Relaxed structures from a DFT study of Co on Ge's site at the 90° Shockley partial in Ge (Fd-3m)

They can include metastable forms and reference structures, such as a clean host or a free molecule. Learned potentials proposed many of the starting structures, and made any amorphous part.

The defect in the dipole's cell (CoGe575, charge -1, net moment 2 μB), relaxed in r2SCAN:
576
Lattice="19.6782 -19.7375 0.0104 21.9969 19.7375 -0.0297 0 0 16.0607" pbc="T T T"
Ge 20.503 -16.856 0.015
Ge 22.784 -16.018 0.013
Ge 15.736 -13.564 0.012
Ge 22.696 -13.56 0.009
Ge 18.054 -12.736 0.014
Ge 24.975 -12.693 0.006
Ge 11.009 -10.296 0.016
Ge 18.025 -10.268 0.009
Ge 24.952 -10.251 0.002
Ge 20.348 -9.449 0.006
Ge 20.382 -6.986 0.006
Ge 15.736 -6.158 0.001
Ge 22.709 -6.164 -0.001
Ge 29.588 -6.193 0.014
Ge 8.611 -6.144 0.009
Ge 15.842 -3.689 0
Ge 3.822 -2.878 0.02
Ge 18.218 -2.88 -0.003
Ge 18.529 -0.426 0.007
Ge 1.123 0.414 0.032
Ge 35.523 2.819 0.005
Ge 7.672 2.916 -0.005
Ge 21.156 2.869 -0.001
Ge 14.358 3.019 0.015
Ge 30.618 3.588 0.04
Ge 23.504 3.699 -0.005
Ge 37.825 3.707 -0.003
Ge 16.661 3.765 0.001
Ge 30.649 6.09 0.014
Ge 16.718 6.202 0.005
Ge 23.61 6.161 -0.003
Ge 32.998 6.936 -0.011
Ge 19.024 7.007 -0.003
Ge 25.952 6.973 -0.003
Ge 25.98 9.443 -0.004
Ge 19.041 9.455 0
Ge 14.45 10.26 0.022
Ge 21.346 10.282 -0.008
Ge 28.314 10.26 0.009
Ge 14.416 12.694 0.048
Ge 21.307 12.739 -0.01
Ge 28.287 12.739 -0.005
Ge 16.706 13.508 -0.016
Ge 23.612 13.565 -0.012
Ge 23.515 16.025 -0.014
Ge 18.878 16.833 -0.018
Ge 29.614 -3.744 0.054
Ge 3.49 -0.414 0.082
Ge 7.949 0.448 0.072
Ge 31.927 -2.995 0.172
Ge 13.928 0.641 0.273
Ge 32.482 -0.648 0.687
Ge 11.607 0.648 1.304
Ge 34.79 -0.631 1.728
Ge 11.044 2.999 1.841
Ge 12.2 -6.082 1.943
Ge 12.237 -3.577 1.874
Ge 28.805 -0.444 1.949
Ge 24.349 0.4 1.929
Ge 8.716 7.067 1.937
Ge 17.045 -16.854 2.023
Ge 19.339 -16.015 2.025
Ge 19.236 -13.557 2.018
Ge 26.125 -13.527 1.998
Ge 14.504 -12.795 2.018
Ge 21.538 -12.731 2.014
Ge 14.504 -10.297 2.01
Ge 21.507 -10.273 2.011
Ge 28.377 -10.249 1.981
Ge 16.843 -9.462 2.019
Ge 30.692 -9.497 2.003
Ge 9.838 -9.436 2.025
Ge 23.81 -9.438 2.011
Ge 30.68 -7.079 2.009
Ge 16.88 -6.982 2.021
Ge 23.841 -6.986 2.009
Ge 9.845 -6.926 2.012
Ge 19.227 -6.17 2.015
Ge 26.152 -6.171 1.998
Ge 5.027 -3.688 2.035
Ge 19.344 -3.702 2.014
Ge 26.246 -3.717 2.001
Ge 35.223 -3.02 2.017
Ge 21.699 -2.878 1.996
Ge 7.351 -2.827 2.044
Ge 14.685 -2.816 1.986
Ge 21.976 -0.421 1.985
Ge 17.497 0.423 2.037
Ge 39.364 0.418 1.989
Ge 4.263 2.886 2.015
Ge 17.721 2.881 2.014
Ge 24.662 2.856 1.99
Ge 34.169 3.53 2.001
Ge 27.054 3.648 1.986
Ge 20.043 3.704 2.008
Ge 6.508 3.768 1.98
Ge 13.273 3.897 1.997
Ge 27.127 6.13 1.995
Ge 34.16 6.052 1.993
Ge 20.144 6.162 2.006
Ge 13.297 6.302 2.01
Ge 29.49 6.924 2.038
Ge 15.607 7.037 2.013
Ge 22.465 6.994 2.003
Ge 29.506 9.428 2.015
Ge 15.605 9.465 2.024
Ge 22.495 9.457 2.004
Ge 17.898 10.281 2.008
Ge 24.817 10.281 2
Ge 17.855 12.726 2.006
Ge 24.789 12.748 2
Ge 20.143 13.555 2
Ge 27.111 13.581 2.003
Ge 20.04 16.005 1.99
Ge 22.32 16.846 1.992
Ge 22.013 19.309 2.003
Ge 32.967 -6.282 2.104
Ge 28.553 -2.906 2.054
Ge 15.182 -0.385 2.083
Ge 4.666 0.434 2.088
Ge 31.709 2.761 2.113
Ge 32.962 -3.858 2.177
Ge 7.081 -0.356 2.197
Ge 31.1 0.353 2.416
Ge 11.744 -0.358 3.608
Ge 35.755 0.35 3.831
Ge 11.133 -2.765 3.909
Ge 38.17 -0.439 3.938
Ge 27.666 0.384 3.929
Ge 9.887 3.853 3.862
Ge 9.872 6.276 3.921
Ge 20.512 -16.851 4.032
Ge 22.791 -16.01 4.032
Ge 15.727 -13.584 4.021
Ge 22.692 -13.559 4.023
Ge 18.048 -12.75 4.023
Ge 24.979 -12.727 4.016
Ge 11.007 -10.303 4.028
Ge 18.024 -10.283 4.021
Ge 24.942 -10.283 4.014
Ge 20.346 -9.46 4.019
Ge 27.235 -9.465 3.997
Ge 13.336 -9.428 4.009
Ge 20.382 -6.998 4.017
Ge 27.235 -7.037 4.009
Ge 13.354 -6.923 3.985
Ge 29.546 -6.308 4.014
Ge 22.703 -6.168 4.015
Ge 8.681 -6.055 4.031
Ge 15.718 -6.13 4.026
Ge 29.573 -3.902 4.023
Ge 22.808 -3.71 4.009
Ge 15.799 -3.648 4.032
Ge 8.669 -3.533 4.023
Ge 3.79 -2.889 4.032
Ge 18.198 -2.864 4.025
Ge 25.128 -2.886 4.003
Ge 3.472 -0.424 4.038
Ge 25.353 -0.428 3.98
Ge 1.145 0.423 4.013
Ge 20.882 0.413 4.03
Ge 28.161 2.816 4.033
Ge 35.485 2.822 3.981
Ge 14.296 2.907 3.981
Ge 21.168 2.869 4.012
Ge 7.621 3.015 4.014
Ge 16.608 3.712 4.017
Ge 23.518 3.696 4
Ge 37.807 3.684 3.99
Ge 16.696 6.166 4.02
Ge 23.621 6.165 4.004
Ge 32.998 6.924 4.011
Ge 19.007 6.984 4.012
Ge 25.964 6.985 3.999
Ge 12.16 7.071 4.016
Ge 19.031 9.436 4.012
Ge 12.15 9.489 4.024
Ge 25.998 9.464 4.003
Ge 14.463 10.244 4.043
Ge 21.334 10.27 4.012
Ge 28.338 10.298 4.012
Ge 21.297 12.728 4.01
Ge 28.335 12.794 4.005
Ge 16.712 13.522 4.028
Ge 23.6 13.553 4.006
Ge 23.491 16.01 4.002
Ge 18.897 16.847 4.003
Ge 36.333 -3.774 4.05
Ge 18.508 -0.41 4.084
Ge 14.039 0.445 4.063
Ge 30.607 3.575 4.148
Ge 30.643 6.081 4.08
Ge 14.442 12.666 4.079
Ge 31.8 -3.006 4.192
Ge 8.049 0.626 4.3
Ge 31.232 -0.652 4.719
Ge 10.36 0.638 5.341
Ge 28.911 -0.643 5.741
Ge 39.344 0.408 5.945
Ge 10.922 2.979 5.87
Ge 17.015 -16.865 6.034
Ge 19.318 -16.029 6.037
Ge 19.224 -13.568 6.034
Ge 26.123 -13.511 6.039
Ge 14.552 -12.742 6.028
Ge 21.528 -12.742 6.032
Ge 14.529 -10.263 6.014
Ge 21.495 -10.285 6.03
Ge 28.384 -10.258 6.002
Ge 23.799 -9.457 6.022
Ge 30.683 -9.46 6.039
Ge 9.837 -9.442 6.037
Ge 16.862 -9.446 6.025
Ge 16.896 -6.977 6.022
Ge 23.822 -7.009 6.024
Ge 9.844 -6.937 6.034
Ge 19.239 -6.167 6.024
Ge 26.128 -6.206 6.02
Ge 12.194 -6.09 6.01
Ge 26.186 -3.768 6.015
Ge 5.01 -3.711 6.028
Ge 19.354 -3.705 6.024
Ge 12.226 -3.587 5.984
Ge 28.486 -3.023 5.988
Ge 21.704 -2.876 6.024
Ge 35.164 -2.923 6.033
Ge 7.314 -2.824 6.019
Ge 34.885 -0.454 5.955
Ge 21.993 -0.423 6.032
Ge 24.328 0.418 6.014
Ge 4.269 2.899 6.029
Ge 17.708 2.873 6.028
Ge 24.638 2.873 6.02
Ge 13.233 3.741 5.997
Ge 20.04 3.696 6.018
Ge 27.007 3.694 6.016
Ge 34.312 3.663 6.026
Ge 6.52 3.792 6.042
Ge 34.23 6.14 6.014
Ge 13.265 6.187 6.008
Ge 20.142 6.159 6.02
Ge 27.108 6.162 6.017
Ge 8.732 7.047 5.956
Ge 15.572 6.99 6.03
Ge 22.467 6.982 6.015
Ge 15.587 9.431 6.049
Ge 22.495 9.445 6.016
Ge 29.496 9.454 6.028
Ge 17.889 10.248 6.023
Ge 24.817 10.266 6.014
Ge 17.858 12.69 6.023
Ge 24.784 12.733 6.011
Ge 20.138 13.555 6.017
Ge 27.103 13.561 6.012
Ge 20.043 16.013 6.02
Ge 22.326 16.85 6.014
Ge 22.032 19.318 5.984
Ge 30.671 -7.039 6.053
Ge 32.971 -6.268 6.091
Ge 14.641 -2.815 6.067
Ge 6.802 -0.386 6.129
Ge 4.498 0.431 6.069
Ge 17.328 0.428 6.094
Ge 31.988 2.798 6.137
Ge 29.463 6.967 6.051
Ge 32.949 -3.846 6.154
Ge 14.9 -0.347 6.202
Ge 32.606 0.383 6.438
Ge 10.229 -0.391 7.62
Ge 27.955 0.355 7.842
Ge 10.853 -2.803 7.916
Ge 36.03 0.376 7.931
Ge 9.89 3.839 7.911
Ge 20.503 -16.856 8.046
Ge 22.784 -16.018 8.044
Ge 15.735 -13.565 8.042
Ge 22.696 -13.56 8.04
Ge 18.053 -12.736 8.044
Ge 24.974 -12.692 8.037
Ge 11.009 -10.295 8.046
Ge 18.025 -10.268 8.039
Ge 24.951 -10.25 8.034
Ge 13.347 -9.453 8.024
Ge 20.347 -9.449 8.038
Ge 27.251 -9.428 8.01
Ge 13.381 -6.964 8.001
Ge 20.382 -6.986 8.038
Ge 27.276 -6.987 8.03
Ge 15.737 -6.159 8.032
Ge 22.708 -6.163 8.035
Ge 8.611 -6.144 8.039
Ge 36.291 -3.796 8.031
Ge 8.528 -3.668 8.028
Ge 15.843 -3.689 8.033
Ge 22.829 -3.702 8.036
Ge 29.591 -3.729 8.037
Ge 18.219 -2.88 8.033
Ge 25.169 -2.886 8.039
Ge 18.53 -0.427 8.039
Ge 25.535 -0.437 7.955
Ge 38.334 -0.436 7.989
Ge 20.865 0.414 8.02
Ge 28.21 2.819 7.977
Ge 35.522 2.817 8.036
Ge 7.672 2.916 8.025
Ge 21.156 2.868 8.031
Ge 14.359 3.019 8.046
Ge 23.505 3.698 8.03
Ge 37.824 3.706 8.026
Ge 16.662 3.765 8.033
Ge 30.65 6.092 8.041
Ge 16.719 6.202 8.037
Ge 23.61 6.161 8.029
Ge 9.864 6.26 7.965
Ge 32.999 6.938 8.019
Ge 12.162 7.038 8.009
Ge 19.025 7.006 8.029
Ge 25.952 6.973 8.031
Ge 25.98 9.443 8.028
Ge 12.151 9.46 8.022
Ge 19.042 9.455 8.034
Ge 21.346 10.281 8.024
Ge 28.314 10.26 8.04
Ge 21.307 12.739 8.024
Ge 28.287 12.739 8.026
Ge 16.703 13.507 8.02
Ge 23.613 13.564 8.021
Ge 23.516 16.024 8.02
Ge 18.87 16.832 8.026
Ge 29.582 -6.179 8.057
Ge 3.823 -2.878 8.052
Ge 3.49 -0.414 8.113
Ge 1.124 0.414 8.063
Ge 7.95 0.448 8.102
Ge 30.622 3.591 8.067
Ge 14.449 10.258 8.056
Ge 14.413 12.691 8.098
Ge 31.91 -2.996 8.194
Ge 13.928 0.64 8.305
Ge 32.471 -0.647 8.716
Ge 11.607 0.648 9.334
Ge 34.778 -0.635 9.758
Ge 12.237 -3.577 9.905
Ge 11.043 3 9.871
Ge 19.235 -13.557 10.048
Ge 26.123 -13.53 10.028
Ge 14.505 -12.792 10.049
Ge 21.538 -12.731 10.045
Ge 14.505 -10.296 10.04
Ge 21.508 -10.273 10.041
Ge 28.375 -10.254 10.012
Ge 16.844 -9.462 10.05
Ge 30.681 -9.482 10.033
Ge 23.811 -9.437 10.043
Ge 23.85 -6.984 10.04
Ge 9.844 -6.926 10.042
Ge 19.228 -6.169 10.048
Ge 26.159 -6.163 10.044
Ge 12.2 -6.082 9.973
Ge 26.32 -3.71 10.038
Ge 21.701 -2.88 10.043
Ge 14.684 -2.817 10.017
Ge 28.814 -0.475 9.959
Ge 21.982 -0.423 10.019
Ge 24.356 0.397 9.969
Ge 39.361 0.418 10.019
Ge 4.262 2.884 10.045
Ge 17.721 2.88 10.045
Ge 24.665 2.852 10.023
Ge 34.17 3.535 10.03
Ge 27.061 3.638 10.02
Ge 20.044 3.704 10.04
Ge 6.507 3.766 10.01
Ge 13.272 3.899 10.027
Ge 27.13 6.122 10.027
Ge 34.161 6.055 10.022
Ge 20.145 6.162 10.037
Ge 13.296 6.304 10.041
Ge 15.605 7.038 10.045
Ge 22.466 6.993 10.035
Ge 8.714 7.064 9.965
Ge 29.507 9.425 10.044
Ge 22.496 9.456 10.035
Ge 17.896 10.282 10.04
Ge 24.818 10.28 10.033
Ge 17.852 12.726 10.041
Ge 24.79 12.747 10.031
Ge 20.141 13.554 10.033
Ge 27.112 13.58 10.033
Ge 20.039 16.005 10.026
Ge 22.319 16.846 10.024
Ge 22.01 19.309 10.033
Ge 17.044 -16.854 10.053
Ge 19.338 -16.015 10.055
Ge 9.839 -9.437 10.056
Ge 30.64 -7.062 10.079
Ge 16.882 -6.981 10.052
Ge 32.934 -6.278 10.137
Ge 5.03 -3.688 10.065
Ge 19.346 -3.702 10.052
Ge 35.161 -3.03 10.059
Ge 28.671 -2.945 10.127
Ge 7.353 -2.827 10.074
Ge 15.182 -0.385 10.115
Ge 4.666 0.433 10.119
Ge 17.497 0.423 10.069
Ge 31.714 2.764 10.138
Ge 29.492 6.92 10.068
Ge 15.602 9.465 10.059
Ge 32.869 -3.857 10.247
Ge 7.082 -0.356 10.227
Ge 31.087 0.366 10.441
Ge 11.743 -0.357 11.638
Ge 11.132 -2.765 11.94
Ge 35.748 0.352 11.858
Ge 9.886 3.854 11.892
Ge 24.974 -12.735 12.046
Ge 24.937 -10.293 12.044
Ge 20.348 -9.459 12.049
Ge 27.227 -9.478 12.026
Ge 13.336 -9.428 12.039
Ge 27.256 -7.058 12.036
Ge 20.388 -6.996 12.048
Ge 13.354 -6.923 12.016
Ge 22.709 -6.167 12.046
Ge 29.506 -6.164 12.048
Co 29.536 -3.888 12.029
Ge 22.842 -3.711 12.043
Ge 25.177 -2.903 12.036
Ge 25.372 -0.443 12.012
Ge 38.163 -0.437 11.968
Ge 1.144 0.422 12.042
Ge 27.689 0.353 11.954
Ge 35.483 2.825 12.01
Ge 14.294 2.908 12.011
Ge 21.17 2.868 12.043
Ge 7.621 3.015 12.044
Ge 16.607 3.712 12.047
Ge 23.52 3.695 12.031
Ge 37.806 3.685 12.02
Ge 23.623 6.163 12.035
Ge 9.871 6.277 11.951
Ge 32.998 6.925 12.041
Ge 19.006 6.984 12.042
Ge 25.968 6.978 12.03
Ge 12.156 7.077 12.044
Ge 19.03 9.436 12.042
Ge 26 9.459 12.034
Ge 21.334 10.27 12.042
Ge 28.339 10.295 12.043
Ge 21.298 12.727 12.04
Ge 28.336 12.792 12.035
Ge 23.601 13.553 12.036
Ge 23.495 16.01 12.031
Ge 18.88 16.847 12.029
Ge 20.51 -16.853 12.062
Ge 22.788 -16.014 12.062
Ge 15.728 -13.583 12.051
Ge 22.688 -13.564 12.053
Ge 18.048 -12.75 12.053
Ge 11.007 -10.303 12.058
Ge 18.026 -10.282 12.051
Ge 8.681 -6.056 12.061
Ge 15.718 -6.13 12.057
Ge 36.31 -3.772 12.076
Ge 15.798 -3.648 12.064
Ge 8.67 -3.534 12.054
Ge 3.793 -2.888 12.062
Ge 18.196 -2.865 12.058
Ge 3.472 -0.424 12.068
Ge 18.51 -0.411 12.115
Ge 14.038 0.446 12.093
Ge 20.884 0.412 12.061
Ge 28.171 2.792 12.065
Ge 30.645 6.076 12.11
Ge 16.696 6.166 12.05
Ge 12.141 9.496 12.051
Ge 14.454 10.253 12.072
Ge 14.425 12.676 12.107
Ge 16.699 13.522 12.058
Ge 30.611 3.57 12.178
Ge 31.617 -3.011 12.26
Ge 8.049 0.626 12.331
Ge 31.24 -0.623 12.75
Ge 10.36 0.639 13.372
Ge 28.931 -0.681 13.771
Ge 10.921 2.981 13.9
Ge 14.53 -10.261 14.044
Ge 28.385 -10.262 14.028
Ge 30.643 -7.027 14.038
Ge 26.135 -6.212 14.033
Ge 12.194 -6.091 14.04
Ge 26.29 -3.779 14.028
Ge 12.224 -3.588 14.015
Ge 28.651 -3.103 13.981
Ge 21.713 -2.879 14.046
Ge 7.314 -2.824 14.05
Ge 34.886 -0.447 13.987
Ge 24.335 0.414 14.037
Ge 39.343 0.409 13.973
Ge 24.642 2.868 14.049
Ge 13.232 3.743 14.027
Ge 20.04 3.696 14.047
Ge 27.015 3.679 14.046
Ge 34.232 6.144 14.044
Ge 13.263 6.189 14.035
Ge 20.142 6.159 14.049
Ge 27.112 6.151 14.049
Ge 8.732 7.045 13.987
Ge 22.467 6.982 14.044
Ge 22.495 9.445 14.046
Ge 24.818 10.265 14.043
Ge 17.857 12.691 14.047
Ge 24.784 12.733 14.04
Ge 20.137 13.555 14.044
Ge 27.104 13.561 14.042
Ge 20.044 16.014 14.039
Ge 22.327 16.851 14.038
Ge 22.031 19.318 14.013
Ge 17.014 -16.864 14.063
Ge 19.317 -16.029 14.067
Ge 19.224 -13.568 14.065
Ge 26.122 -13.513 14.068
Ge 14.554 -12.739 14.058
Ge 21.528 -12.743 14.063
Ge 21.496 -10.285 14.06
Ge 23.8 -9.459 14.051
Ge 9.837 -9.444 14.067
Ge 16.864 -9.445 14.056
Ge 30.678 -9.45 14.068
Ge 16.898 -6.976 14.052
Ge 23.829 -7.011 14.054
Ge 9.844 -6.938 14.065
Ge 32.944 -6.259 14.117
Ge 19.241 -6.167 14.053
Ge 5.011 -3.711 14.058
Ge 19.36 -3.705 14.051
Ge 35.137 -2.918 14.054
Ge 14.639 -2.815 14.097
Ge 21.999 -0.425 14.061
Ge 4.498 0.43 14.099
Ge 17.327 0.428 14.124
Ge 4.269 2.898 14.059
Ge 17.707 2.873 14.057
Ge 34.314 3.668 14.057
Ge 6.519 3.791 14.073
Ge 15.57 6.992 14.058
Ge 29.465 6.963 14.082
Ge 15.584 9.433 14.074
Ge 29.497 9.451 14.059
Ge 17.887 10.248 14.051
Ge 32.907 -3.832 14.159
Ge 6.802 -0.386 14.16
Ge 14.899 -0.347 14.232
Ge 31.992 2.806 14.174
Ge 32.612 0.396 14.476
Ge 10.229 -0.391 15.651
Ge 10.852 -2.803 15.946
Ge 27.955 0.337 15.859
Ge 9.889 3.84 15.943
Ge 27.252 -9.431 16.037
Ge 13.381 -6.965 16.031
Ge 27.277 -6.991 16.049
Ge 36.301 -3.795 16.037
Ge 25.189 -2.89 16.025
Ge 25.536 -0.439 15.983
Ge 38.338 -0.436 16.018
Ge 20.865 0.415 16.045
Ge 36.037 0.38 15.959
Ge 28.208 2.808 16.016
Ge 9.864 6.261 15.996
Ge 12.163 7.037 16.039
Ge 12.152 9.458 16.043
Ge 13.346 -9.453 16.054
Ge 8.527 -3.668 16.059
Ge 22.842 -3.704 16.051
